Relaxed structures from a DFT study of HNEtMe adsorbed on α-cristobalite SiO2(101) with 2.4 OSiMe3 and 2.4 OH per nm²

They can include metastable forms and reference structures, such as a clean host or a free molecule. Learned potentials proposed many of the starting structures, and made any amorphous part.

A slab (C15H57NO64Si36), relaxed in r2SCAN+rVV10 with the first 40 atoms held:
173
Lattice="12.8567 0 0 -2.0524 12.6918 0 0 0 33" pbc="T T F"
H 7.08 2.814 5
H 3.353 5.987 5
H -0.375 9.16 5
H 8.755 12.333 5
H 1.73 0.184 5.474
H 10.859 3.357 5.474
H 7.132 6.53 5.474
H 3.405 9.703 5.474
O 5.86 1.102 6.332
O 2.133 4.275 6.332
O 11.262 7.448 6.332
O 7.535 10.621 6.332
Si 6.589 2.542 6.355
Si 2.862 5.715 6.355
Si -0.866 8.888 6.355
Si 8.264 12.061 6.355
Si 2.254 0.294 6.843
O 9.267 0.518 6.773
Si 11.383 3.467 6.843
O 5.539 3.691 6.773
Si 7.656 6.64 6.843
O 1.812 6.864 6.773
Si 3.929 9.813 6.843
O 10.941 10.037 6.773
O 0 2.816 6.898
O 9.129 5.989 6.898
O 5.402 9.162 6.898
O 1.675 12.335 6.898
Si 5.232 0.017 7.345
O 2.383 1.84 7.29
Si 1.505 3.19 7.345
O 11.512 5.013 7.29
Si 10.634 6.363 7.345
O 7.785 8.186 7.29
Si 6.907 9.536 7.345
O 4.058 11.358 7.29
O 7.806 2.577 7.414
O 4.078 5.75 7.414
O 0.351 8.923 7.414
O 9.48 12.096 7.414
Si 9.105 1.717 7.845
Si 5.374 4.893 7.843
Si 1.647 8.07 7.834
O 10.407 2.674 7.867
O 6.682 5.841 7.867
O 2.958 9.014 7.865
Si 10.776 11.234 7.852
O -0.772 12.184 7.864
O 5.288 0.628 8.842
O 1.52 3.825 8.842
O 10.654 6.992 8.836
O 6.99 10.151 8.838
O 8.915 1.105 9.326
O 5.15 4.302 9.327
O 1.405 7.499 9.317
O 10.571 10.626 9.335
O 0.466 1.893 10.201
O 5.913 8.196 10.198
O 2.094 11.394 10.199
Si 4.828 0.165 10.318
Si 1.103 3.372 10.345
O 9.617 5.066 10.263
Si 10.257 6.551 10.337
Si 6.529 9.686 10.309
O 3.634 6.958 10.596
O 7.352 3.785 10.68
Si 2.138 7.534 10.749
O 11.088 0.576 10.787
Si 9.583 1.143 10.797
Si 5.84 4.328 10.785
O -0.132 10.07 10.78
Si -1.63 10.684 10.814
O 5.392 10.704 10.837
O 3.729 1.191 10.897
O 0.032 4.397 10.997
O 9.157 7.566 10.955
Si 5.097 7.237 11.217
O 6.087 0.177 11.332
Si 12.595 0.932 11.293
O 2.404 3.402 11.309
Si 8.835 4.059 11.263
O 11.553 6.612 11.289
Si 1.368 10.418 11.274
O -1.519 12.204 11.346
O 9.607 2.651 11.377
O 5.878 5.833 11.391
O 2.204 9.035 11.367
O 7.748 9.737 11.362
O 1.309 6.591 11.745
O 8.691 0.204 11.77
Si 3.631 2.502 11.838
O 4.995 3.371 11.768
O 10.321 9.799 11.822
Si 5.3 11.987 11.815
Si -0.067 5.75 11.875
Si 9 8.87 11.907
O -0.185 1.704 12.683
O 5.005 7.898 12.694
O 8.8 4.659 12.77
H 4.652 8.79 12.779
O 1.401 11.097 12.753
H 1.017 11.977 12.836
H 8.431 5.539 12.888
H -0.017 8.633 13.226
O 5.11 11.44 13.317
O 3.416 2.007 13.356
O 8.73 8.4 13.418
H 12.025 1.53 13.46
O -0.275 5.54 13.463
H 5.875 1.504 13.944
H 11.25 8.337 13.913
H 7.628 1.677 13.979
H 2.461 6.972 14.122
C -0.539 8.318 14.132
H 4.193 4.922 14.226
H 10.348 0.642 14.318
H 1.136 3.921 14.298
H 9.894 2.942 14.429
H 10.063 11.436 14.397
H -1.453 12.576 14.367
C 6.768 1.282 14.53
N 11.083 1.234 14.693
Si 0.058 6.642 14.676
H 6.195 9.493 14.659
H 5.455 3.818 14.766
H 7.474 5.719 14.826
Si 4.941 12.146 14.812
H 0.853 2.324 14.941
Si 3.244 2.713 14.852
H 5.764 7.812 14.934
H -0.332 9.074 14.894
C 4.432 4.148 14.96
H 9.232 5.774 14.983
C 1.885 6.761 15.025
Si 8.219 8.084 14.962
C 10.661 12.111 15.017
C 1.474 3.213 15.053
H 2.607 11.361 15.058
C 10.496 2.471 15.207
C 6.453 8.603 15.231
H 7.337 11.574 15.169
C 8.304 6.252 15.298
H 6.71 1.834 15.472
H 11.302 3.159 15.467
H 2.285 5.857 15.481
C 3.531 11.255 15.627
C 11.85 0.473 15.689
H 2.054 7.588 15.723
H 3.778 10.189 15.662
H -1.681 11.502 15.762
C 6.514 11.91 15.805
H 4.407 4.613 15.949
H 2.978 0.537 15.984
H 1.297 3.64 16.044
H 10.369 8.789 16.029
C 3.595 1.425 16.149
H 9.872 2.31 16.096
H 10.965 6.029 16.112
H 9.158 10.072 16.114
H 4.635 1.107 16.177
H 12.478 1.189 16.225
C -0.809 6.075 16.225
C 9.308 8.992 16.172
H 8.862 0.158 16.276
H 6.296 8.818 16.291
H 11.185 0.019 16.436
H 8.199 6.098 16.377
H -0.459 5.089 16.534
H 6.399 11.165 16.593
H 3.356 11.589 16.652
H -0.59 6.772 17.04
H 3.338 1.823 17.134
H 9.039 8.68 17.185

A slab (C15H57NO64Si36), relaxed in r2SCAN+rVV10 with the first 40 atoms held:
173
Lattice="12.8567 0 0 -2.0524 12.6918 0 0 0 33" pbc="T T F"
H 7.08 2.814 5
H 3.353 5.987 5
H -0.375 9.16 5
H 8.755 12.333 5
H 1.73 0.184 5.474
H 10.859 3.357 5.474
H 7.132 6.53 5.474
H 3.405 9.703 5.474
O 5.86 1.102 6.332
O 2.133 4.275 6.332
O 11.262 7.448 6.332
O 7.535 10.621 6.332
Si 6.589 2.542 6.355
Si 2.862 5.715 6.355
Si -0.866 8.888 6.355
Si 8.264 12.061 6.355
Si 2.254 0.294 6.843
O 9.267 0.518 6.773
Si 11.383 3.467 6.843
O 5.539 3.691 6.773
Si 7.656 6.64 6.843
O 1.812 6.864 6.773
Si 3.929 9.813 6.843
O 10.941 10.037 6.773
O 0 2.816 6.898
O 9.129 5.989 6.898
O 5.402 9.162 6.898
O 1.675 12.335 6.898
Si 5.232 0.017 7.345
O 2.383 1.84 7.29
Si 1.505 3.19 7.345
O 11.512 5.013 7.29
Si 10.634 6.363 7.345
O 7.785 8.186 7.29
Si 6.907 9.536 7.345
O 4.058 11.358 7.29
O 7.806 2.577 7.414
O 4.078 5.75 7.414
O 0.351 8.923 7.414
O 9.48 12.096 7.414
Si 9.104 1.724 7.832
Si 5.376 4.892 7.847
Si 1.647 8.067 7.843
O 10.412 2.671 7.866
O 6.682 5.845 7.865
O 2.957 9.012 7.866
Si 10.778 11.235 7.851
O -0.774 12.188 7.866
O 5.268 0.617 8.842
O 1.581 3.809 8.836
O 10.691 6.99 8.837
O 6.92 10.15 8.853
O 8.875 1.134 9.309
O 5.183 4.308 9.338
O 1.411 7.48 9.326
O 10.574 10.637 9.338
O 0.508 1.873 10.227
O 9.561 5.069 10.183
Si 4.824 0.204 10.342
Si 1.135 3.36 10.319
Si 10.229 6.536 10.315
O 5.802 8.259 10.257
Si 6.476 9.726 10.35
O 2.128 11.415 10.303
O 11.097 0.609 10.639
Si 9.599 1.184 10.746
O 3.579 6.918 10.709
O 7.345 3.782 10.787
O -0.002 4.382 10.846
Si 5.839 4.359 10.814
Si 2.086 7.528 10.79
O -0.131 10.096 10.798
Si -1.632 10.676 10.819
O 3.74 1.278 10.861
O 9.127 7.568 10.886
O 5.392 10.75 10.979
O 6.114 0.279 11.312
Si 12.563 0.909 11.254
O 9.677 2.693 11.33
Si 8.859 4.082 11.26
O 11.476 6.539 11.341
Si 5.052 7.251 11.278
O 2.365 3.433 11.357
O 5.902 5.88 11.381
O 2.174 9.03 11.383
O 7.743 9.736 11.351
Si 1.357 10.444 11.356
O -1.587 12.188 11.398
O 8.736 0.259 11.73
O 4.954 3.455 11.804
Si -0.108 5.664 11.823
O 1.209 6.599 11.776
O 10.332 9.751 11.805
Si 3.622 2.538 11.861
Si 8.989 8.848 11.867
Si 5.309 12.109 11.861
O 12.489 1.582 12.731
H 12.173 2.489 12.8
O 8.951 4.722 12.75
O 4.999 7.874 12.78
O 1.35 11.142 12.794
H 8.414 5.5 12.931
H 4.494 8.685 12.896
O -0.283 5.121 13.331
O 3.411 2.038 13.366
H 7.655 2.265 13.438
O 8.761 8.34 13.373
H 0.54 11.172 13.394
O 5.148 11.811 13.436
H 10.315 11.33 13.704
H -0.205 8.095 13.751
H 6.579 6.176 13.906
H 10.928 7.729 13.926
H 6.043 1.849 14.015
H 6.267 9.768 14.135
H 9.992 1.021 14.229
C 7.101 1.846 14.282
H 3.674 4.991 14.267
H -0.84 9.947 14.341
H 7.959 11.958 14.279
C -0.958 7.651 14.411
H 0.891 3.294 14.599
N -0.682 10.921 14.58
C 10.868 11.579 14.606
H -1.871 12.66 14.631
Si 7.714 0.128 14.671
H 5.155 4.144 14.707
C 9.585 0.152 14.752
Si -0.421 5.914 14.787
C 7.182 6.371 14.795
Si 7.956 8.066 14.797
Si 3.255 2.618 14.907
H 7.909 5.567 14.927
C 4.103 4.275 14.973
H 1.932 6.62 14.986
H 7.247 2.524 15.128
C 6.688 9.389 15.064
H 1.031 1.657 15.222
H 1.993 10.768 15.183
C 1.439 2.666 15.302
H 10.263 4.868 15.282
H -0.986 8.224 15.34
H 10.272 11.273 15.478
C 1.222 6.107 15.641
H 6.495 6.316 15.644
H 1.247 9.238 15.63
H 7.141 10.229 15.592
H 4.023 0.41 15.659
H 5.864 9.014 15.675
H 9.941 0.185 15.785
C 11.228 4.922 15.791
H 11.595 3.9 15.909
C 1.322 10.294 15.901
C -0.042 10.959 15.901
H 4.062 4.723 15.969
H 1.676 5.176 15.966
C 4.074 1.419 16.073
H 5.124 1.653 16.242
H 9.853 7.315 16.246
C 9.154 8.15 16.224
H 9.724 9.081 16.221
H 3.882 11.947 16.164
H 0.047 12.01 16.187
H 1.252 3.023 16.317
C 4.943 12.175 16.263
H 1.08 6.737 16.525
H 5.451 11.271 16.597
H -0.694 10.487 16.655
H 11.075 5.338 16.79
H 1.771 10.354 16.894
H 3.571 1.409 17.044
H 7.101 0.234 17.051
H 8.576 8.123 17.153

A slab (C15H57NO64Si36), relaxed in r2SCAN+rVV10 with the first 40 atoms held:
173
Lattice="12.8567 0 0 -2.0524 12.6918 0 0 0 33" pbc="T T F"
H 7.08 2.814 5
H 3.353 5.987 5
H -0.375 9.16 5
H 8.755 12.333 5
H 1.73 0.184 5.474
H 10.859 3.357 5.474
H 7.132 6.53 5.474
H 3.405 9.703 5.474
O 5.86 1.102 6.332
O 2.133 4.275 6.332
O 11.262 7.448 6.332
O 7.535 10.621 6.332
Si 6.589 2.542 6.355
Si 2.862 5.715 6.355
Si -0.866 8.888 6.355
Si 8.264 12.061 6.355
Si 2.254 0.294 6.843
O 9.267 0.518 6.773
Si 11.383 3.467 6.843
O 5.539 3.691 6.773
Si 7.656 6.64 6.843
O 1.812 6.864 6.773
Si 3.929 9.813 6.843
O 10.941 10.037 6.773
O 0 2.816 6.898
O 9.129 5.989 6.898
O 5.402 9.162 6.898
O 1.675 12.335 6.898
Si 5.232 0.017 7.345
O 2.383 1.84 7.29
Si 1.505 3.19 7.345
O 11.512 5.013 7.29
Si 10.634 6.363 7.345
O 7.785 8.186 7.29
Si 6.907 9.536 7.345
O 4.058 11.358 7.29
O 7.806 2.577 7.414
O 4.078 5.75 7.414
O 0.351 8.923 7.414
O 9.48 12.096 7.414
Si 9.106 1.718 7.848
Si 5.372 4.893 7.84
Si 1.647 8.071 7.832
O 10.408 2.674 7.866
O 6.683 5.839 7.867
O 2.959 9.014 7.866
Si 10.776 11.234 7.854
O -0.772 12.185 7.865
O 5.29 0.627 8.843
O 10.697 7.003 8.827
O 6.988 10.155 8.836
O 1.496 3.781 8.864
O 8.93 1.121 9.338
O 5.119 4.312 9.322
O 1.399 7.498 9.313
O 10.567 10.632 9.34
O 9.627 5.057 10.191
O 5.87 8.217 10.186
O 2.055 11.415 10.194
Si 4.807 0.177 10.315
O 0.461 1.888 10.344
Si 10.256 6.545 10.306
Si 6.51 9.696 10.304
Si 1.101 3.37 10.387
O 7.338 3.812 10.616
O 3.611 6.952 10.614
Si 2.121 7.548 10.749
Si 9.559 1.179 10.827
Si 5.828 4.348 10.769
O -0.148 10.069 10.797
Si -1.651 10.668 10.828
O 5.387 10.732 10.823
O 11.063 0.619 10.871
O 3.717 1.224 10.875
O 9.122 7.556 10.859
O 0.03 4.407 11.025
Si 8.807 4.108 11.216
Si 5.077 7.25 11.217
O 6.049 0.176 11.349
O 2.414 3.435 11.335
O 11.508 6.599 11.316
O 2.204 9.053 11.35
Si 1.354 10.429 11.276
Si 12.57 0.913 11.411
O 9.56 2.695 11.4
O 5.871 5.852 11.376
O 7.726 9.723 11.361
O -1.565 12.173 11.398
O 1.272 6.629 11.747
O 8.648 0.244 11.782
Si 3.643 2.519 11.839
O 5.01 3.384 11.765
O 10.301 9.748 11.808
Si 5.277 12 11.818
Si -0.086 5.765 11.893
Si 8.976 8.824 11.859
O 8.735 4.798 12.683
H 8.408 5.702 12.734
O 4.998 7.912 12.694
O -0.193 1.593 12.847
H 4.646 8.803 12.785
O 1.406 11.096 12.759
H 0.999 11.962 12.866
O 8.704 8.246 13.329
H 0.03 8.663 13.261
O 5.103 11.429 13.315
O 3.46 2.009 13.355
O -0.266 5.559 13.486
H 12.03 1.552 13.64
H 9.841 3.007 13.824
H 11.292 8.319 13.91
H 5.951 1.488 13.992
H 7.703 1.675 14.002
H 2.513 6.951 14.041
H 4.293 4.924 14.22
C -0.502 8.329 14.154
H 1.243 3.959 14.291
C 6.855 1.268 14.563
H 5.552 3.808 14.739
Si 0.123 6.661 14.686
H 6.232 9.414 14.693
H 10.333 0.935 14.776
C 10.354 2.968 14.779
H 11.109 3.755 14.781
Si 5.036 12.13 14.819
N 11.015 1.671 14.933
Si 3.326 2.724 14.851
C 4.534 4.143 14.946
H 5.87 7.709 14.902
Si 8.307 8.066 14.927
H -0.335 9.084 14.926
H 0.933 2.377 14.965
H 7.686 5.668 15.01
H 9.437 5.838 14.992
C 1.962 6.783 14.967
H 7.472 11.678 14.999
C 1.569 3.258 15.058
C 6.529 8.513 15.229
H 2.717 11.358 15.18
C 8.516 6.272 15.383
H 9.707 10.055 15.365
H 6.805 1.811 15.51
H 2.373 5.898 15.453
H 0.276 0.158 15.627
H 9.628 3.168 15.579
H 2.155 7.639 15.622
C 3.665 11.253 15.712
C 6.665 11.873 15.712
H 3.906 10.187 15.752
H 4.522 4.603 15.938
C 9.449 9.154 15.926
H 3.035 0.558 15.999
H 1.407 3.709 16.04
H 4.704 1.102 16.172
C 3.669 1.436 16.15
H 11.095 6.117 16.242
H 10.384 8.648 16.17
H 8.977 0.07 16.294
C 11.573 1.501 16.277
C -0.673 6.091 16.272
H 6.367 8.678 16.298
H 9.652 12.038 16.276
C 12.358 0.211 16.395
H 6.637 11.029 16.4
H 12.218 2.362 16.466
H -0.369 5.073 16.521
H 8.528 6.171 16.473
H 3.532 11.605 16.737
H 8.979 9.461 16.863
H 10.776 1.537 17.036
H 3.429 1.846 17.136
H -0.347 6.741 17.09
H -0.022 0.134 17.373

A slab (C15H57NO64Si36), relaxed in r2SCAN+rVV10 with the first 40 atoms held:
173
Lattice="12.8567 0 0 -2.0524 12.6918 0 0 0 33" pbc="T T F"
H 7.08 2.814 5
H 3.353 5.987 5
H -0.375 9.16 5
H 8.755 12.333 5
H 1.73 0.184 5.474
H 10.859 3.357 5.474
H 7.132 6.53 5.474
H 3.405 9.703 5.474
O 5.86 1.102 6.332
O 2.133 4.275 6.332
O 11.262 7.448 6.332
O 7.535 10.621 6.332
Si 6.589 2.542 6.355
Si 2.862 5.715 6.355
Si -0.866 8.888 6.355
Si 8.264 12.061 6.355
Si 2.254 0.294 6.843
O 9.267 0.518 6.773
Si 11.383 3.467 6.843
O 5.539 3.691 6.773
Si 7.656 6.64 6.843
O 1.812 6.864 6.773
Si 3.929 9.813 6.843
O 10.941 10.037 6.773
O 0 2.816 6.898
O 9.129 5.989 6.898
O 5.402 9.162 6.898
O 1.675 12.335 6.898
Si 5.232 0.017 7.345
O 2.383 1.84 7.29
Si 1.505 3.19 7.345
O 11.512 5.013 7.29
Si 10.634 6.363 7.345
O 7.785 8.186 7.29
Si 6.907 9.536 7.345
O 4.058 11.358 7.29
O 7.806 2.577 7.414
O 4.078 5.75 7.414
O 0.351 8.923 7.414
O 9.48 12.096 7.414
Si 9.104 1.724 7.833
Si 5.376 4.892 7.847
Si 1.647 8.067 7.841
O 10.412 2.67 7.866
O 6.681 5.844 7.866
O 2.956 9.014 7.866
Si 10.777 11.235 7.852
O -0.773 12.188 7.866
O 5.279 0.643 8.831
O 1.555 3.805 8.844
O 10.689 6.987 8.836
O 6.917 10.139 8.856
O 8.873 1.134 9.309
O 5.179 4.299 9.335
O 1.421 7.485 9.327
O 10.572 10.637 9.338
O 0.507 1.869 10.25
O 9.602 5.058 10.213
O 2.153 11.393 10.232
Si 4.854 0.183 10.315
Si 1.138 3.353 10.338
Si 10.256 6.534 10.324
O 5.874 8.219 10.29
Si 6.511 9.703 10.362
O 11.102 0.59 10.616
Si 9.605 1.168 10.743
O 7.365 3.768 10.743
O 3.617 6.938 10.681
O -0.105 10.104 10.736
Si 5.851 4.322 10.805
Si 2.115 7.516 10.782
Si -1.616 10.668 10.812
O 3.736 1.194 10.89
O 0.026 4.366 10.928
O 9.151 7.558 10.901
O 5.412 10.708 10.997
O 6.133 0.238 11.29
Si 12.558 0.885 11.255
O 9.681 2.674 11.34
O 2.406 3.401 11.335
Si 8.867 4.067 11.263
O 11.526 6.56 11.318
Si 5.084 7.223 11.293
O 7.794 9.748 11.339
Si 1.383 10.424 11.279
O 5.897 5.83 11.403
O 2.18 9.018 11.392
O -1.557 12.179 11.391
O 8.75 0.232 11.723
O 4.988 3.373 11.778
O 1.265 6.578 11.774
O 10.375 9.735 11.803
Si 3.637 2.489 11.856
Si -0.081 5.687 11.858
Si 9.025 8.847 11.876
Si 5.329 12.077 11.863
O 12.459 1.516 12.744
H 12.076 2.392 12.844
O 8.904 4.695 12.759
O 5.015 7.823 12.799
O 1.374 11.075 12.766
H 8.378 5.483 12.931
H 1.2 12.016 12.874
H 4.461 8.594 12.959
H 7.506 2.239 13.344
O 3.403 1.957 13.353
O -0.28 5.243 13.389
O 8.782 8.343 13.375
O 5.141 11.808 13.436
H 0.044 8.217 13.73
H 11.151 8.058 13.893
H 5.916 1.836 13.99
H 3.36 4.985 14.049
H 6.588 6.285 14.101
C 6.981 1.853 14.222
H 2.369 8.817 14.238
H 6.193 9.699 14.17
H 7.94 12.178 14.244
H 9.849 1.224 14.426
C -0.757 7.874 14.394
H 0.756 3.248 14.53
H 4.919 4.284 14.498
Si 7.625 0.163 14.675
H 3.603 10.004 14.681
C 9.492 0.268 14.817
C 3.866 4.353 14.785
Si -0.462 6.083 14.819
Si 8.036 8.162 14.845
Si 3.142 2.636 14.86
C 7.266 6.467 14.94
H 0.907 10.613 14.901
H 0.944 1.559 14.986
H 7.148 2.57 15.032
H 7.992 5.654 15.002
H 10.107 5.193 15.108
C 2.991 9.183 15.06
C 6.744 9.466 15.079
C 1.311 2.57 15.179
H -0.723 8.498 15.29
H 1.918 6.52 15.356
H 3.646 8.369 15.376
H 7.202 10.388 15.44
H 3.816 4.862 15.75
C 11.024 5.185 15.698
H 11.326 4.14 15.815
H 6.654 6.413 15.845
H 6.022 9.139 15.83
N 1.301 10.79 15.818
H 9.824 0.19 15.855
C 1.082 6.025 15.853
H 3.852 0.54 15.965
H 1.385 5.013 16.111
H 9.788 9.364 16.096
H 3.717 12.029 16.08
C 3.992 1.609 16.15
H 5.063 1.804 16.202
H 1.082 2.818 16.218
H 10.052 7.623 16.231
C 9.289 8.398 16.2
C 2.121 9.655 16.211
C 4.785 12.205 16.227
H -0.384 11.884 16.402
H 5.245 11.268 16.544
H 1.503 8.814 16.573
H 10.812 5.58 16.693
H 0.889 6.563 16.786
C 0.255 11.083 16.779
H 6.95 0.234 17.041
H -0.383 10.214 17.02
H 3.565 1.836 17.131
H 2.748 9.962 17.057
H 8.77 8.397 17.163
H 0.703 11.428 17.715

A slab (C12H48O64Si36), relaxed in r2SCAN+rVV10 with the first 40 atoms held:
160
Lattice="12.8567 0 0 -2.0524 12.6918 0 0 0 29" pbc="T T F"
H 7.08 2.814 5
H 3.353 5.987 5
H -0.375 9.16 5
H 8.755 12.333 5
H 1.73 0.184 5.474
H 10.859 3.357 5.474
H 7.132 6.53 5.474
H 3.405 9.703 5.474
O 5.86 1.102 6.332
O 2.133 4.275 6.332
O 11.262 7.448 6.332
O 7.535 10.621 6.332
Si 6.589 2.542 6.355
Si 2.862 5.715 6.355
Si -0.866 8.888 6.355
Si 8.264 12.061 6.355
Si 2.254 0.294 6.843
O 9.267 0.518 6.773
Si 11.383 3.467 6.843
O 5.539 3.691 6.773
Si 7.656 6.64 6.843
O 1.812 6.864 6.773
Si 3.929 9.813 6.843
O 10.941 10.037 6.773
O 0 2.816 6.898
O 9.129 5.989 6.898
O 5.402 9.162 6.898
O 1.675 12.335 6.898
Si 5.232 0.017 7.345
O 2.383 1.84 7.29
Si 1.505 3.19 7.345
O 11.512 5.013 7.29
Si 10.634 6.363 7.345
O 7.785 8.186 7.29
Si 6.907 9.536 7.345
O 4.058 11.358 7.29
O 7.806 2.577 7.414
O 4.078 5.75 7.414
O 0.351 8.923 7.414
O 9.48 12.096 7.414
Si 9.103 1.722 7.835
Si 5.377 4.891 7.847
Si 1.649 8.069 7.839
O 10.41 2.671 7.866
O 6.681 5.845 7.866
O 2.957 9.016 7.865
Si 10.778 11.235 7.854
O -0.774 12.19 7.865
O 5.281 0.634 8.836
O 10.676 7 8.828
O 6.938 10.149 8.847
O 1.52 3.801 8.85
O 8.878 1.122 9.309
O 5.181 4.294 9.334
O 1.431 7.485 9.324
O 10.586 10.639 9.344
O 9.601 5.07 10.216
O 2.115 11.409 10.236
Si 4.836 0.188 10.32
O 0.48 1.889 10.299
Si 10.244 6.552 10.316
O 5.872 8.226 10.259
Si 6.506 9.711 10.341
Si 1.117 3.373 10.358
O 11.09 0.572 10.652
O 7.371 3.763 10.739
O 3.63 6.934 10.676
Si 9.595 1.161 10.751
Si 5.86 4.324 10.801
Si 2.135 7.527 10.773
O -0.113 10.096 10.791
Si -1.622 10.669 10.828
O 3.73 1.221 10.879
O 9.134 7.57 10.894
O 5.397 10.726 10.934
O 0.018 4.383 10.984
O 6.105 0.233 11.314
Si 12.545 0.882 11.291
O 9.687 2.672 11.327
O 2.408 3.431 11.326
Si 8.872 4.066 11.259
O 11.526 6.599 11.29
Si 5.102 7.227 11.274
O 7.766 9.756 11.346
Si 1.388 10.425 11.302
O 5.912 5.835 11.388
O 2.209 9.032 11.371
O -1.554 12.183 11.402
O 8.72 0.246 11.739
Si 3.634 2.512 11.846
O 4.993 3.387 11.784
O 1.273 6.599 11.761
O 10.342 9.75 11.809
Si 5.312 12.063 11.846
Si -0.089 5.739 11.865
Si 8.998 8.854 11.875
O 12.442 1.484 12.794
O 8.918 4.672 12.761
O 5.049 7.833 12.779
O 1.429 11.062 12.794
H 12.057 2.359 12.908
H 8.47 5.506 12.931
H 4.666 8.707 12.906
H 1.082 11.951 12.923
O 3.385 1.99 13.346
O -0.309 5.407 13.423
O 8.733 8.334 13.366
H 0.014 8.494 13.446
O 5.136 11.682 13.397
H 7.635 2.127 13.651
H 11.179 8.209 13.853
H 5.947 1.709 13.954
H 3.867 4.95 14.186
C -0.659 8.14 14.231
H 9.865 0.359 14.304
H 6.398 9.869 14.324
C 6.954 1.669 14.374
H 0.922 3.619 14.399
H 6.863 6.045 14.386
H 2.258 6.814 14.539
H 5.238 3.973 14.707
Si -0.175 6.421 14.748
Si 5.427 12.614 14.756
Si 3.17 2.657 14.86
C 4.195 4.213 14.923
Si 8.091 8.129 14.88
H 0.824 1.979 15.041
C 1.354 2.93 15.126
H 8.457 5.633 15.057
C 7.629 6.339 15.111
H -0.563 8.838 15.067
C 6.55 9.142 15.121
C 7.249 12.643 15.148
H 5.668 8.501 15.158
H 6.975 2.292 15.273
C 1.585 6.508 15.344
H 7.661 11.663 15.385
H 10.547 5.633 15.723
H 1.946 5.565 15.75
H 3.377 11.742 15.803
H 4.155 4.689 15.905
H 9.67 9.706 15.942
H 3.295 0.446 15.958
H 9.482 0.605 16.006
C 11.587 5.669 16.049
H 4.829 1.304 16.128
C 3.748 1.427 16.126
H 1.171 3.332 16.126
H 7.174 6.229 16.1
H 1.655 7.262 16.134
H 10.248 8.051 16.137
C 9.357 8.675 16.131
H 6.615 9.687 16.064
C 4.418 11.84 16.113
H 11.905 4.643 16.249
H 4.787 10.842 16.348
H 11.631 6.223 16.99
H 4.443 12.434 17.03
H 3.448 1.758 17.123
H 8.914 8.641 17.131
